Relaxed structures from a DFT study of the etch step (*N)3Si(NH2) + HF(g) → (*N)2SiF(NH2) + *NH (HF breaking the Si-N back bond, with a neighbouring group of the surface as the proton's relay) on amorphous Si3N4 with 4.3 NH2 and 4.3 NH per nm²

They can include metastable forms, forms that only their symmetry keeps from distorting, and reference structures, such as a clean host or a free molecule. Many lattices were held, and may come from another functional. Learned potentials proposed many of the starting structures, and made any amorphous part.

A slab (1 F, 29 H, 46 N and 31 Si atoms), relaxed in r2SCAN+rVV10 with the first 39 atoms held:
107
Lattice="10.7284 0 0 0.5929 10.8538 0 0 0 25" pbc="T T F"
H 2.188 4.547 6
H 5.754 2.33 6.18
H 10.494 4.261 6.169
H 3.997 7.335 6.398
H 6.981 8.052 6.418
H 3.483 2.948 6.589
H 6.258 10.457 6.727
H 5.228 4.859 6.786
Si 1.007 4.577 6.898
H 1.956 8.568 7.009
H 10.335 1.802 7.179
N 3.734 6.919 7.282
Si 5.192 1.868 7.478
N 3.711 2.662 7.536
N 8.811 6.255 7.483
H 2.967 10.382 7.474
N 5.474 0.144 7.553
H 8.732 0.884 7.606
H 11.187 8.916 7.608
N 0.959 6.191 7.706
Si 7.428 7.49 7.714
N 8.138 0.096 7.828
Si 4.791 5.75 7.882
Si 2.231 7.385 7.867
N 10.335 8.554 8.019
N 1.193 3.546 8.275
Si 10.277 6.88 8.401
N 3.258 10.443 8.433
Si 10.619 2.415 8.501
N 6.178 6.616 8.522
Si 6.697 0.455 8.707
N 6.376 2.136 8.839
Si 2.889 3.427 8.774
Si 9.291 9.658 8.783
Si 8.696 4.95 8.914
N 7.897 8.588 8.904
N 9.094 3.269 8.985
N 3.942 4.813 9.137
N 2.371 7.853 9.543
Si 2.255 0.785 9.638
N 0.537 1.145 9.57
Si 3.499 9.255 9.627
Si 7.466 3.05 9.83
N 9.811 5.966 9.785
N 7.273 4.753 9.869
N 3.052 2.267 10.007
N 4.999 8.624 9.991
Si 6.662 8.912 10.053
Si 6.443 6.208 10.209
N 9.665 10.433 10.303
N 7.12 10.532 10.345
Si 3.938 5.091 10.83
N 3.441 10.549 10.831
Si 10.493 0.293 10.88
Si 1.995 7.07 11.134
N 7.105 7.566 11.079
N 5.031 6.286 11.246
N 2.325 5.33 11.347
Si 10.075 5.779 11.441
N 7.696 2.567 11.469
Si 8.445 10.329 11.516
Si 3.701 2.444 11.592
N 4.69 3.783 11.556
Si 4.713 7.938 11.6
N 0.991 9.808 11.726
N 10.535 4.131 11.808
N 0.404 7.107 11.753
N 10.179 1.404 12.13
N 4.795 1.261 12.173
Si 9.334 2.876 12.247
N 3.062 8.027 12.154
Si 4.507 10.662 12.213
Si 1.444 4.18 12.424
N 8.989 8.877 12.43
Si 6.461 1.803 12.545
H 5.128 3.991 12.452
N 8.777 6.032 12.525
Si 7.951 7.509 12.547
Si 10.685 8.621 12.47
N 5.409 9.239 12.508
N 2.333 2.678 12.664
N 7.403 0.415 12.877
Si 2.212 9.437 12.89
H 10.206 0.952 13.036
H 8.631 5.334 13.247
H 5.751 9.057 13.449
N 3.237 10.733 13.45
H 7.926 10.729 13.728
Si 2.242 1.49 13.935
N 6.151 2.838 13.869
N 9.038 3.255 13.919
N 0.939 8.821 13.917
N 1.298 4.79 14.046
N 7.046 7.579 14.036
H 0.718 5.618 14.128
H 6.875 3.395 14.296
H 6.492 6.757 14.252
H 9.91 3.539 14.363
H 8.648 2.497 14.469
H 5.359 2.61 14.464
H 2.179 4.985 14.51
F 0.775 1.474 14.586
H 1.08 8.102 14.613
H 7.616 7.799 14.843
N 3.353 1.941 15.175
H 3.151 2.829 15.619
H 3.495 1.244 15.896
